Relaxed point defects in Ta3Rb3W13S32 (P-6m2)

Each is one defect in a periodic cell, named by the atoms that it adds and removes. Nearby atoms may have rearranged, and its site needn't be the most stable one. Unless it was free, the lattice is the bulk crystal's, which may come from another functional.

One S vacancy (Rb6S63Ta6W26, charge -2), loosely relaxed in r2SCAN+rVV10:
101
Lattice="6.4044 -11.0928 0 -6.4044 -11.0928 0 0 0 -17.1038" pbc="T T T"
W 1.545 -19.416 -17.093
W 4.781 -13.829 -17.092
W -3.298 -11.051 -17.065
W 3.166 -11.054 -17.063
W 6.344 -11.061 -17.072
Ta -0.064 -11.049 -17.056
W 1.519 -8.266 -17.072
W 4.751 -8.312 -17.064
Ta -3.127 -5.611 -17.093
Ta 3.139 -5.514 -17.057
W 1.52 -2.714 -17.067
W -0.02 -16.609 -17.044
W 1.562 -13.869 -17.044
W -1.643 -13.84 -17.045
S -0.051 -20.318 -15.52
S -1.609 -17.569 -15.503
S 1.616 -17.581 -15.505
S -0.039 -14.77 -15.49
S 3.218 -14.814 -15.511
S -3.275 -14.713 -15.5
S -4.886 -11.974 -15.502
S -1.706 -11.992 -15.498
S 1.597 -12.012 -15.504
S 4.757 -11.993 -15.523
S -3.267 -9.163 -15.518
S 3.122 -9.201 -15.52
S -0.152 -9.099 -15.529
S 1.407 -6.413 -15.528
S -0.096 -3.701 -15.526
Rb -1.723 -6.422 -13.653
Rb -3.153 -16.619 -12.878
Rb 0.011 -11.139 -12.878
S 0.025 -20.36 -10.125
S -1.54 -17.6 -10.125
S 1.6 -17.596 -10.141
S -3.181 -14.758 -10.122
S 0.027 -14.798 -10.118
S 3.234 -14.768 -10.14
S -4.791 -12.019 -10.122
S -1.616 -12.043 -10.123
S 1.669 -12.042 -10.125
S 4.841 -12.019 -10.124
S -3.182 -9.257 -10.125
S 3.235 -9.256 -10.117
S 0.025 -9.224 -10.133
S -1.558 -6.49 -10.145
S 1.599 -6.495 -10.136
S 0.025 -3.697 -10.122
W -1.564 -19.444 -8.564
Ta -3.177 -16.649 -8.566
W 0.031 -16.64 -8.568
W -4.793 -13.856 -8.564
W -1.567 -13.879 -8.56
W 1.627 -13.88 -8.568
W -6.379 -11.1 -8.566
W -3.2 -11.092 -8.565
Ta 0.026 -11.102 -8.566
W 3.253 -11.096 -8.564
W -4.784 -8.349 -8.572
W -1.587 -8.332 -8.573
W 1.635 -8.332 -8.568
Ta -3.179 -5.554 -8.575
W 0.024 -5.54 -8.573
W -1.564 -2.765 -8.571
S 0.029 -20.36 -7.01
S -1.543 -17.598 -7.002
S 1.596 -17.601 -7.008
S -3.184 -14.762 -7.002
S 0.031 -14.801 -7.01
S 3.236 -14.762 -7.008
S -4.791 -12.018 -7.007
S -1.614 -12.038 -7.001
S 1.665 -12.041 -7.002
S 4.842 -12.022 -7.009
S -3.18 -9.252 -7.015
S 3.232 -9.254 -7.014
S 0.023 -9.222 -7.007
S -1.552 -6.494 -7.008
S 1.597 -6.494 -7.005
S 0.023 -3.701 -7.017
Rb 3.177 -16.626 -4.22
Rb -0.016 -11.069 -4.192
Rb 3.187 -5.53 -4.196
S -3.294 -9.26 -1.574
S -1.583 -6.486 -1.625
S -0.033 -3.619 -1.572
S -0.075 -20.321 -1.53
S -1.606 -17.549 -1.501
S 1.546 -17.542 -1.527
S -0.042 -14.768 -1.484
S 3.156 -14.767 -1.52
S -3.25 -14.721 -1.504
S -4.872 -11.981 -1.52
S -1.687 -12.008 -1.503
S 1.58 -12.024 -1.499
S 4.749 -11.974 -1.526
S -0.057 -9.186 -1.539
S 3.129 -9.203 -1.501
S 1.536 -6.453 -1.546
W -1.775 -8.285 -0.059
W -0.099 -5.434 -0.066

One S vacancy (Rb6S63Ta6W26, charge -1, atomic moments summing to 0.9 μB), loosely relaxed in r2SCAN+rVV10:
101
Lattice="6.4044 -11.0928 0 -6.4044 -11.0928 0 0 0 -17.1038" pbc="T T T"
W 1.554 -19.401 -17.09
W 4.77 -13.835 -17.089
W -3.288 -11.053 -17.066
Ta -0.061 -11.052 -17.054
W 3.17 -11.06 -17.062
W 6.35 -11.064 -17.07
W 1.528 -8.277 -17.07
W 4.756 -8.312 -17.062
Ta 3.136 -5.518 -17.053
W 1.523 -2.722 -17.066
W -0.025 -16.606 -17.049
W 1.557 -13.865 -17.049
W -1.644 -13.842 -17.047
S -0.041 -20.316 -15.521
S -1.608 -17.568 -15.503
S 1.613 -17.567 -15.515
S -0.042 -14.77 -15.493
S 3.207 -14.808 -15.516
S -3.274 -14.718 -15.498
S -4.879 -11.978 -15.503
S -1.703 -11.996 -15.497
S 1.598 -12.014 -15.504
S 4.762 -11.998 -15.52
S -3.249 -9.162 -15.532
S 3.134 -9.208 -15.518
S -0.13 -9.107 -15.522
S 1.415 -6.431 -15.521
S -0.096 -3.707 -15.534
Rb -1.777 -6.382 -13.568
Rb -3.142 -16.623 -12.852
Rb 0.019 -11.151 -12.853
S 0.023 -20.359 -10.125
S -1.541 -17.601 -10.125
S 1.6 -17.594 -10.142
S -3.183 -14.754 -10.121
S 0.025 -14.799 -10.118
S 3.233 -14.766 -10.14
S -4.793 -12.018 -10.122
S -1.618 -12.043 -10.122
S 1.668 -12.042 -10.124
S 4.839 -12.018 -10.125
S -3.185 -9.256 -10.121
S 3.235 -9.257 -10.119
S 0.024 -9.221 -10.132
S -1.559 -6.49 -10.133
S 1.597 -6.495 -10.133
S 0.024 -3.697 -10.12
W -1.568 -19.443 -8.565
Ta -3.178 -16.647 -8.566
W 0.029 -16.642 -8.57
W -4.796 -13.853 -8.565
W -1.567 -13.877 -8.562
W 1.623 -13.879 -8.57
W -6.381 -11.1 -8.566
W -3.203 -11.095 -8.565
Ta 0.025 -11.1 -8.566
W 3.252 -11.096 -8.565
W -4.788 -8.344 -8.573
W -1.589 -8.331 -8.57
W 1.638 -8.333 -8.569
Ta -3.182 -5.552 -8.573
W 0.023 -5.541 -8.57
W -1.566 -2.763 -8.572
S 0.026 -20.358 -7.011
S -1.544 -17.598 -7.004
S 1.593 -17.6 -7.009
S -3.185 -14.759 -7.005
S 0.029 -14.801 -7.014
S 3.234 -14.758 -7.01
S -4.793 -12.018 -7.008
S -1.616 -12.039 -7.004
S 1.664 -12.041 -7.005
S 4.84 -12.021 -7.011
S -3.185 -9.252 -7.018
S 3.232 -9.255 -7.014
S 0.024 -9.219 -7.008
S -1.553 -6.494 -7.008
S 1.596 -6.495 -7.006
S 0.021 -3.7 -7.018
Rb 3.17 -16.62 -4.254
Rb -0.014 -11.082 -4.223
Rb 3.19 -5.532 -4.224
S -3.276 -9.246 -1.56
S -1.599 -6.477 -1.628
S -0.038 -3.64 -1.559
S -0.064 -20.32 -1.523
S -1.612 -17.552 -1.503
S 1.535 -17.542 -1.538
S -0.047 -14.766 -1.491
S 3.149 -14.753 -1.535
S -3.254 -14.725 -1.503
S -4.868 -11.984 -1.518
S -1.687 -12.009 -1.505
S 1.582 -12.019 -1.501
S 4.755 -11.977 -1.524
S -0.05 -9.19 -1.543
S 3.14 -9.211 -1.502
S 1.53 -6.459 -1.545
W -1.724 -8.27 -0.053
W -0.102 -5.473 -0.053
Ta -3.158 -5.579 -0.015

One interstitial Ta atom (Rb6S64Ta7W26, charge +1, atomic moments summing to 1.4 μB), loosely relaxed in r2SCAN+rVV10:
103
Lattice="6.4044 -11.0928 0 -6.4044 -11.0928 0 0 0 -17.1038" pbc="T T T"
S 0.013 -20.353 -15.617
S -1.555 -17.601 -15.589
S 1.581 -17.601 -15.59
S -3.195 -14.751 -15.591
S 0.014 -14.789 -15.603
S 3.222 -14.75 -15.592
S -4.805 -12.011 -15.616
S -1.633 -12.031 -15.602
S 1.659 -12.031 -15.602
S 4.832 -12.01 -15.616
S -3.199 -9.258 -15.609
S 3.225 -9.258 -15.609
S 0.013 -9.221 -15.591
S -1.563 -6.498 -15.585
S 1.588 -6.498 -15.585
S 0.012 -3.701 -15.585
Rb -3.192 -16.633 -12.813
Rb 3.195 -16.632 -12.813
Rb 0.003 -11.106 -12.817
S -0.008 -20.35 -10.073
S -1.575 -17.593 -10.084
S 1.559 -17.592 -10.085
S -0.009 -14.787 -10.085
S -3.223 -14.741 -10.084
S 3.206 -14.741 -10.084
S -4.828 -12.004 -10.073
S -1.655 -12.026 -10.087
S 1.639 -12.026 -10.086
S 4.811 -12.004 -10.073
S -3.222 -9.246 -10.074
S -0.009 -9.209 -10.092
S 3.205 -9.246 -10.074
S -1.582 -6.483 -10.091
S 1.565 -6.483 -10.092
S -0.008 -3.68 -10.073
W 1.584 -19.432 -8.518
W -0.007 -16.625 -8.529
Ta 3.195 -16.634 -8.528
W -1.601 -13.864 -8.53
W 1.585 -13.865 -8.531
W 4.814 -13.838 -8.518
W -3.237 -11.082 -8.519
Ta -0.008 -11.088 -8.53
W 3.222 -11.082 -8.519
W 6.396 -11.086 -8.515
W -1.623 -8.322 -8.53
W 1.606 -8.321 -8.53
W 4.804 -8.34 -8.518
W -0.008 -5.526 -8.53
Ta 3.194 -5.542 -8.528
W 1.574 -2.746 -8.517
S -0.009 -20.35 -6.956
S -1.573 -17.585 -6.969
S 1.558 -17.584 -6.968
S -0.009 -14.786 -6.977
S -3.214 -14.743 -6.971
S 3.197 -14.743 -6.971
S -4.827 -12.003 -6.954
S -1.649 -12.032 -6.97
S 1.633 -12.032 -6.971
S 4.81 -12.003 -6.954
S -3.213 -9.241 -6.969
S -0.009 -9.206 -6.974
S 3.195 -9.242 -6.969
S -1.578 -6.485 -6.972
S 1.562 -6.485 -6.971
S -0.009 -3.69 -6.969
Rb 0.002 -11.088 -4.314
Rb -3.189 -5.538 -4.31
Rb 3.193 -5.538 -4.31
Ta 0.018 -0.032 -3.168
S 0.013 -20.295 -1.691
S -1.558 -17.579 -1.612
S 1.583 -17.579 -1.612
S -3.199 -14.759 -1.602
S 0.013 -14.795 -1.6
S 3.226 -14.759 -1.603
S -4.819 -12.039 -1.642
S -1.625 -12.04 -1.617
S 1.651 -12.039 -1.617
S 4.848 -12.038 -1.645
S -3.188 -9.241 -1.62
S 0.013 -9.212 -1.612
S 3.215 -9.241 -1.62
S -1.558 -6.493 -1.604
S 1.584 -6.493 -1.603
S 0.014 -3.713 -1.611
W -1.584 -19.431 -0.064
W -1.583 -13.869 -0.051
W 1.611 -13.868 -0.052
W -6.39 -11.086 -0.051
W -3.212 -11.079 -0.068
Ta 0.013 -11.095 -0.055
W 3.24 -11.079 -0.069
W -4.794 -8.338 -0.065
W -1.598 -8.331 -0.051
W 1.625 -8.331 -0.05
W -1.549 -2.777 -0.05
Ta -3.19 -16.645 -0.043
W 0.013 -16.636 -0.047
Ta -3.188 -5.552 -0.043
W 0.013 -5.538 -0.042
W 1.576 -2.778 -0.049

One interstitial Ta atom (Rb6S64Ta7W26, charge +3, atomic moments summing to 1.3 μB), loosely relaxed in r2SCAN+rVV10:
103
Lattice="6.4044 -11.0928 0 -6.4044 -11.0928 0 0 0 -17.1038" pbc="T T T"
S -1.711 -12.082 -15.654
S -3.28 -9.308 -15.667
S -0.067 -20.407 -15.617
S 1.5 -17.661 -15.619
S -1.636 -17.645 -15.611
S -3.273 -14.791 -15.627
S -0.09 -14.844 -15.631
S 3.139 -14.809 -15.605
S -4.879 -12.063 -15.65
S 1.563 -12.086 -15.605
S 4.753 -12.061 -15.604
S -0.077 -9.268 -15.615
S 3.142 -9.299 -15.609
S -1.641 -6.554 -15.616
S 1.513 -6.536 -15.6
S -0.059 -3.745 -15.619
Rb -3.175 -16.601 -12.778
Rb -0.009 -11.098 -12.774
Rb -3.199 -5.547 -12.783
S 1.621 -17.553 -10.061
S -1.511 -17.541 -10.064
S 0.042 -14.735 -10.057
S 3.279 -14.697 -10.08
S 1.704 -11.979 -10.076
S 4.899 -11.955 -10.061
S 0.052 -9.165 -10.068
S 3.276 -9.194 -10.068
S -1.514 -6.438 -10.071
S 1.633 -6.428 -10.068
S 0.064 -20.312 -10.048
S -3.15 -14.683 -10.039
S -4.748 -11.957 -10.023
S -1.592 -11.982 -10.035
S -3.155 -9.209 -10.04
S 0.077 -3.626 -10.05
W -1.532 -19.386 -8.506
Ta -3.142 -16.583 -8.502
W 0.058 -16.578 -8.511
W -4.758 -13.791 -8.473
W -1.534 -13.81 -8.477
W 1.657 -13.824 -8.529
W -6.341 -11.04 -8.481
W -3.16 -11.033 -8.469
Ta 0.063 -11.044 -8.503
W 3.299 -11.035 -8.523
W -4.754 -8.297 -8.493
W -1.555 -8.27 -8.505
W 1.672 -8.272 -8.521
Ta -3.143 -5.491 -8.519
W 0.057 -5.477 -8.512
W -1.518 -2.698 -8.512
S -1.502 -17.543 -6.956
S 1.624 -17.536 -6.96
S 0.076 -14.743 -6.956
S 3.27 -14.693 -6.971
S 1.725 -12.001 -6.989
S 3.263 -9.201 -6.964
S 0.059 -9.149 -6.971
S -1.516 -6.43 -6.958
S 1.622 -6.441 -6.965
S 0.053 -20.296 -6.936
S -3.146 -14.702 -6.926
S -4.748 -11.951 -6.906
S -1.565 -11.967 -6.907
S 4.869 -11.963 -6.948
S -3.146 -9.19 -6.933
S 0.048 -3.644 -6.947
Rb 0.627 -10.822 -4.354
Rb 3.213 -16.559 -4.338
Rb 3.231 -5.623 -4.334
Ta -3.297 -11.143 -3.179
S -3.286 -14.817 -1.654
S -4.94 -12.089 -1.662
S -1.669 -12.083 -1.69
S -3.276 -9.273 -1.666
S -0.097 -20.404 -1.644
S -1.632 -17.65 -1.622
S 1.498 -17.634 -1.637
S -0.053 -14.862 -1.628
S 3.141 -14.798 -1.609
S 1.597 -12.106 -1.608
S 4.725 -12.071 -1.622
S -0.05 -9.25 -1.63
S 3.135 -9.306 -1.613
S -1.634 -6.524 -1.63
S 1.507 -6.543 -1.625
S -0.087 -3.759 -1.621
W 1.497 -19.495 -0.093
W -0.068 -16.69 -0.069
Ta 3.134 -16.696 -0.068
W -1.676 -13.928 -0.106
W 1.52 -13.929 -0.058
W 4.754 -13.897 -0.058
W -3.293 -11.148 -0.104
Ta -0.048 -11.132 -0.083
W 3.159 -11.141 -0.054
W 6.316 -11.135 -0.079
W -1.662 -8.376 -0.093
W 1.548 -8.375 -0.06
W 4.74 -8.397 -0.068
W -0.062 -5.589 -0.064
Ta 3.136 -5.6 -0.072
W 1.517 -2.825 -0.088

One interstitial Ta atom (Rb6S64Ta7W26, charge -1, atomic moments summing to 2.5 μB), loosely relaxed in r2SCAN+rVV10:
103
Lattice="6.4044 -11.0928 0 -6.4044 -11.0928 0 0 0 -17.1038" pbc="T T T"
S 0.005 -20.371 -15.63
S -1.56 -17.596 -15.585
S 1.572 -17.595 -15.583
S 0.006 -14.795 -15.59
S -3.211 -14.741 -15.59
S 3.222 -14.741 -15.589
S -4.818 -12 -15.621
S -1.64 -12.03 -15.573
S 1.651 -12.029 -15.573
S 4.829 -12 -15.621
S -3.193 -9.234 -15.564
S 0.006 -9.199 -15.57
S 3.208 -9.235 -15.568
S -1.564 -6.474 -15.579
S 1.576 -6.475 -15.58
S 0.006 -3.669 -15.61
Rb -3.182 -16.638 -12.876
Rb 3.189 -16.637 -12.875
Rb 0.003 -11.098 -12.869
S -0.001 -20.36 -10.084
S -1.569 -17.598 -10.095
S 1.569 -17.598 -10.096
S 0 -14.792 -10.091
S -3.214 -14.749 -10.093
S 3.213 -14.749 -10.092
S -4.821 -12.01 -10.081
S -1.646 -12.031 -10.092
S 1.645 -12.031 -10.092
S 4.82 -12.01 -10.081
S -3.213 -9.254 -10.082
S 3.212 -9.254 -10.082
S -0.001 -9.216 -10.099
S -1.575 -6.489 -10.102
S 1.574 -6.489 -10.102
S -0.001 -3.687 -10.081
W 0 -16.633 -8.538
W -1.594 -13.87 -8.536
W 1.594 -13.871 -8.536
W -3.231 -11.089 -8.525
Ta 0 -11.092 -8.534
W 3.231 -11.089 -8.525
W -4.814 -8.347 -8.529
W -1.614 -8.327 -8.538
W 1.614 -8.327 -8.537
W 4.814 -8.348 -8.529
Ta -3.201 -5.549 -8.536
W 0 -5.534 -8.538
Ta 3.2 -5.549 -8.536
W -1.583 -2.752 -8.526
W 1.583 -2.752 -8.526
W 0 0 -8.518
S -0.001 -20.355 -6.959
S -1.566 -17.591 -6.976
S 1.566 -17.591 -6.976
S -3.207 -14.752 -6.975
S 0 -14.794 -6.984
S 3.206 -14.753 -6.975
S -4.82 -12.011 -6.957
S -1.64 -12.037 -6.973
S 1.639 -12.037 -6.973
S 4.819 -12.011 -6.956
S -3.208 -9.247 -6.976
S -0.001 -9.212 -6.977
S 3.207 -9.247 -6.975
S -1.572 -6.491 -6.976
S 1.571 -6.49 -6.976
S 0 -3.696 -6.975
Rb 0.001 -11.085 -4.253
Rb -3.21 -5.573 -4.261
Rb 3.214 -5.571 -4.261
Ta 0.003 -0.026 -3.149
S 0.003 -20.347 -1.761
S -4.754 -12.008 -1.704
S 4.763 -12.008 -1.702
S -1.564 -17.601 -1.595
S 1.576 -17.605 -1.592
S -3.189 -14.752 -1.606
S 0.006 -14.789 -1.585
S 3.2 -14.752 -1.606
S -1.632 -12.021 -1.581
S 1.64 -12.021 -1.583
S -3.194 -9.239 -1.615
S 0.005 -9.206 -1.587
S 3.205 -9.24 -1.615
S -1.565 -6.485 -1.599
S 1.576 -6.485 -1.6
S 0.006 -3.684 -1.615
W -4.809 -13.84 -0.063
W -1.584 -2.748 -0.062
W 0.005 -0.008 -0.077
Ta -3.197 -16.637 -0.039
W 0.006 -16.636 -0.038
W -1.589 -13.867 -0.035
W 1.602 -13.866 -0.035
Ta 0.006 -11.083 -0.022
W -3.215 -11.043 -0.027
W 3.225 -11.047 -0.03
W -4.77 -8.364 -0.032
W 4.784 -8.361 -0.037
W -1.61 -8.32 -0.034
W 1.623 -8.32 -0.034
Ta -3.196 -5.544 -0.038
W 0.006 -5.522 -0.044

One interstitial Ta atom (Rb6S64Ta7W26, charge -3), loosely relaxed in r2SCAN+rVV10:
103
Lattice="6.4044 -11.0928 0 -6.4044 -11.0928 0 0 0 -17.1038" pbc="T T T"
W -1.651 -13.833 -17.063
Ta -0.027 -11.082 -17.082
W 3.223 -11.052 -17.097
W 6.377 -11.107 -17.087
W -4.857 -8.411 -17.091
W -1.629 -8.32 -17.091
W 1.619 -8.309 -17.1
W -0.016 -5.521 -17.1
W 1.549 -2.738 -17.086
W -3.261 -11.067 -17.047
S -1.497 -17.554 -15.622
S 1.496 -17.572 -15.644
S 3.143 -14.764 -15.604
S 1.629 -12.057 -15.566
S -1.623 -6.461 -15.562
S -0.033 -20.371 -15.529
S -0.046 -14.782 -15.547
S -3.254 -14.74 -15.52
S -4.855 -12.012 -15.508
S -1.666 -12.009 -15.493
S 4.775 -12.024 -15.542
S -3.22 -9.214 -15.502
S -0.002 -9.188 -15.531
S 3.206 -9.213 -15.538
S 1.585 -6.461 -15.55
S -0.049 -3.685 -15.548
Rb -3.065 -16.691 -12.89
Rb 3.064 -16.65 -12.902
Rb 0.036 -11.126 -12.862
S 0.009 -14.822 -10.17
S 0.01 -20.365 -10.111
S -1.538 -17.607 -10.102
S 1.561 -17.606 -10.108
S -3.185 -14.77 -10.12
S 3.201 -14.769 -10.122
S -1.634 -12.069 -10.121
S 1.653 -12.069 -10.117
S -4.809 -12.026 -10.129
S 4.827 -12.023 -10.128
S -3.208 -9.263 -10.126
S 3.223 -9.262 -10.12
S 0.012 -9.242 -10.132
S -1.577 -6.506 -10.143
S 1.598 -6.507 -10.137
S 0.01 -3.703 -10.127
Ta -3.184 -16.659 -8.558
W -1.533 -13.924 -8.559
W 1.55 -13.923 -8.557
W -3.23 -11.099 -8.57
Ta 0.008 -11.12 -8.566
W 3.247 -11.098 -8.566
W -4.801 -8.364 -8.553
W -1.605 -8.351 -8.577
W 4.822 -8.369 -8.551
W 1.624 -8.347 -8.569
Ta -3.2 -5.568 -8.562
W 0.011 -5.554 -8.585
W -1.578 -2.763 -8.577
W 1.596 -2.765 -8.573
W 0.011 -0.019 -8.565
W 0.016 -16.593 -8.534
S 0.013 -20.376 -6.996
S -1.555 -17.606 -6.976
S 1.586 -17.602 -6.969
S -3.195 -14.763 -7.006
S 3.212 -14.76 -7.012
S -1.637 -12.06 -7.009
S 1.65 -12.057 -7.004
S -4.807 -12.03 -7.008
S 4.828 -12.031 -7.008
S -3.19 -9.267 -7.005
S 3.21 -9.266 -7.001
S 0.007 -9.241 -7.007
S -1.554 -6.517 -7.028
S 1.577 -6.508 -7.014
S 0.007 -3.712 -7.027
S 0.014 -14.814 -6.92
Rb 3.052 -5.49 -4.273
Rb -2.68 -5.346 -4.3
Rb -0.035 -11.262 -4.24
Ta 0.205 -16.448 -2.904
S 1.707 -17.784 -1.794
S -0.107 -14.484 -1.845
S -1.558 -17.57 -1.712
S -0.016 -20.388 -1.573
S -3.241 -14.704 -1.561
S 3.167 -14.735 -1.612
S 4.792 -12.003 -1.556
S 3.205 -9.226 -1.565
S -1.552 -6.508 -1.567
S -0.023 -3.681 -1.553
S -4.833 -12 -1.531
S -1.702 -11.989 -1.516
S 1.633 -11.986 -1.549
S -3.22 -9.277 -1.531
S -0.01 -9.21 -1.548
S 1.58 -6.461 -1.545
Ta 3.163 -16.658 -0.076
W 0.034 -16.487 -0.105
W 1.501 -13.889 -0.058
W -1.566 -19.46 -0.007
Ta -3.178 -16.579 0.001
W 4.785 -13.842 -0.015

One interstitial Ta atom (Rb6S64Ta7W26, charge +2, atomic moments summing to 2.1 μB), loosely relaxed in r2SCAN+rVV10:
103
Lattice="6.4044 -11.0928 0 -6.4044 -11.0928 0 0 0 -17.1038" pbc="T T T"
S 0.011 -20.372 -15.665
S -4.827 -12.003 -15.674
S 4.85 -12.002 -15.674
S -1.559 -17.607 -15.611
S 1.581 -17.608 -15.611
S 0.012 -14.791 -15.615
S -3.214 -14.743 -15.613
S 3.237 -14.743 -15.613
S -1.647 -12.027 -15.618
S 1.67 -12.026 -15.618
S -3.202 -9.263 -15.629
S 3.225 -9.263 -15.63
S 0.011 -9.219 -15.601
S -1.564 -6.494 -15.595
S 1.586 -6.495 -15.596
S 0.011 -3.692 -15.623
Rb -3.188 -16.628 -12.778
Rb 3.189 -16.628 -12.779
Rb 0.001 -11.11 -12.782
S -1.572 -17.598 -10.059
S 1.56 -17.598 -10.06
S -0.007 -14.788 -10.064
S -3.223 -14.739 -10.059
S 3.21 -14.74 -10.06
S -1.656 -12.026 -10.062
S 1.644 -12.026 -10.062
S -0.007 -9.21 -10.071
S -1.58 -6.484 -10.07
S 1.568 -6.484 -10.071
S -0.006 -20.353 -10.04
S -4.827 -12.004 -10.042
S 4.814 -12.004 -10.043
S -3.224 -9.249 -10.047
S 3.211 -9.249 -10.047
S -0.006 -3.677 -10.047
W 1.586 -19.435 -8.486
W -0.006 -16.626 -8.507
Ta 3.196 -16.635 -8.507
W -1.599 -13.865 -8.508
W 1.586 -13.866 -8.509
W 4.816 -13.838 -8.489
W -3.236 -11.083 -8.488
Ta -0.006 -11.089 -8.508
W 3.224 -11.083 -8.489
W 6.398 -11.089 -8.483
W -1.621 -8.322 -8.508
W 1.609 -8.322 -8.509
W 4.806 -8.343 -8.486
W -0.006 -5.526 -8.508
Ta 3.197 -5.542 -8.507
W 1.576 -2.746 -8.488
S -0.007 -14.787 -6.954
S -0.006 -9.205 -6.955
S -1.575 -6.487 -6.954
S 1.563 -6.486 -6.953
S -0.006 -20.357 -6.919
S -1.57 -17.583 -6.946
S 1.558 -17.582 -6.945
S -3.209 -14.744 -6.948
S 3.196 -14.744 -6.949
S -4.828 -12.003 -6.92
S -1.645 -12.035 -6.947
S 1.633 -12.036 -6.949
S 4.814 -12.003 -6.921
S -3.207 -9.241 -6.942
S 3.193 -9.241 -6.942
S -0.007 -3.694 -6.943
Rb 0.002 -11.081 -4.333
Rb -3.189 -5.546 -4.331
Rb 3.193 -5.547 -4.331
Ta 0.013 -22.108 -3.236
S 0.012 -20.308 -1.656
S -4.756 -12.05 -1.726
S 4.779 -12.05 -1.728
S -1.562 -17.574 -1.627
S 1.584 -17.575 -1.626
S -3.191 -14.763 -1.625
S 0.012 -14.795 -1.613
S 3.214 -14.763 -1.624
S -1.612 -12.044 -1.631
S 1.634 -12.043 -1.632
S -3.17 -9.235 -1.647
S 0.011 -9.212 -1.619
S 3.193 -9.235 -1.647
S -1.56 -6.493 -1.619
S 1.582 -6.494 -1.619
S 0.011 -3.732 -1.644
Ta -3.196 -16.642 -0.059
W 0.011 -16.636 -0.063
W -1.587 -13.871 -0.065
W 1.61 -13.87 -0.065
W -6.393 -11.092 -0.135
W -3.213 -11.077 -0.105
Ta 0.012 -11.094 -0.064
W 3.237 -11.077 -0.105
W -4.773 -8.346 -0.092
W -1.6 -8.328 -0.063
W 1.623 -8.328 -0.063
W 4.796 -8.346 -0.092
Ta -3.186 -5.549 -0.059
W 0.011 -5.545 -0.06
W -1.55 -2.775 -0.089
W 1.574 -2.776 -0.088

One interstitial Ta atom (Rb6S64Ta7W26, charge -2, atomic moments summing to 3.3 μB), loosely relaxed in r2SCAN+rVV10:
103
Lattice="6.4044 -11.0928 0 -6.4044 -11.0928 0 0 0 -17.1038" pbc="T T T"
S 0.005 -20.384 -15.649
S -1.561 -17.602 -15.588
S 1.571 -17.603 -15.58
S 0.005 -14.794 -15.581
S -3.218 -14.736 -15.59
S 3.227 -14.737 -15.585
S -4.836 -11.99 -15.647
S -1.646 -12.029 -15.57
S 1.656 -12.029 -15.571
S 4.843 -11.993 -15.648
S -3.185 -9.233 -15.552
S 0.011 -9.198 -15.567
S 3.217 -9.24 -15.581
S -1.56 -6.474 -15.574
S 1.578 -6.475 -15.579
S 0.009 -3.67 -15.61
Rb -3.18 -16.631 -12.881
Rb 3.189 -16.634 -12.88
Rb 0 -11.099 -12.873
S -0.001 -20.363 -10.08
S -1.57 -17.6 -10.092
S 1.57 -17.6 -10.092
S 0.001 -14.792 -10.09
S -3.215 -14.747 -10.089
S 3.215 -14.748 -10.088
S -4.825 -12.008 -10.08
S -1.647 -12.028 -10.089
S 1.647 -12.029 -10.088
S 4.825 -12.008 -10.081
S -3.214 -9.254 -10.079
S 3.214 -9.255 -10.078
S 0 -9.213 -10.098
S -1.575 -6.488 -10.101
S 1.575 -6.487 -10.103
S -0.001 -3.684 -10.076
W 0.001 -16.633 -8.535
W -1.593 -13.871 -8.534
W 1.594 -13.871 -8.533
W -3.239 -11.09 -8.522
Ta 0 -11.088 -8.532
W 3.239 -11.091 -8.521
W -4.816 -8.351 -8.524
W 4.816 -8.35 -8.523
W -1.612 -8.325 -8.535
W 1.612 -8.324 -8.535
Ta -3.198 -5.55 -8.533
W 0.001 -5.537 -8.536
Ta 3.198 -5.55 -8.533
W -1.583 -2.744 -8.521
W 1.583 -2.745 -8.521
W -0.001 -0.002 -8.508
S -1.566 -17.59 -6.972
S 1.566 -17.591 -6.972
S -3.205 -14.751 -6.971
S 0 -14.794 -6.98
S 3.205 -14.752 -6.97
S -1.64 -12.036 -6.971
S 1.639 -12.036 -6.97
S -3.207 -9.247 -6.968
S 0 -9.209 -6.973
S 3.207 -9.247 -6.968
S -1.571 -6.49 -6.97
S 1.571 -6.489 -6.97
S 0 -3.696 -6.969
S 0 -20.358 -6.942
S -4.823 -12.009 -6.941
S 4.823 -12.008 -6.939
Rb -3.193 -16.651 -4.258
Rb -0.009 -11.085 -4.25
Rb -3.214 -5.572 -4.252
Ta -0.01 -0.038 -3.119
S 0.001 -20.313 -1.783
S -4.721 -12.031 -1.771
S 4.718 -12.037 -1.747
S -1.562 -17.588 -1.599
S 1.578 -17.607 -1.58
S -3.186 -14.752 -1.605
S 0.006 -14.788 -1.584
S 3.196 -14.759 -1.601
S -1.633 -12.019 -1.575
S 1.627 -12.029 -1.587
S -3.186 -9.238 -1.625
S 0.006 -9.207 -1.585
S 3.2 -9.241 -1.622
S -1.566 -6.486 -1.596
S 1.576 -6.485 -1.601
S 0.005 -3.691 -1.628
W 4.788 -8.356 -0.055
W -1.576 -2.758 -0.066
W 1.587 -2.752 -0.072
W 0.001 -0.004 -0.118
Ta -3.198 -16.636 -0.039
W 0.005 -16.633 -0.035
W -1.589 -13.868 -0.033
W 1.599 -13.867 -0.031
Ta 0.005 -11.084 -0.017
W 3.218 -11.056 -0.046
W -3.214 -11.029 -0.026
W -4.752 -8.377 -0.026
W -1.609 -8.321 -0.031
W 1.625 -8.32 -0.036
Ta -3.194 -5.545 -0.03
W 0.008 -5.522 -0.044
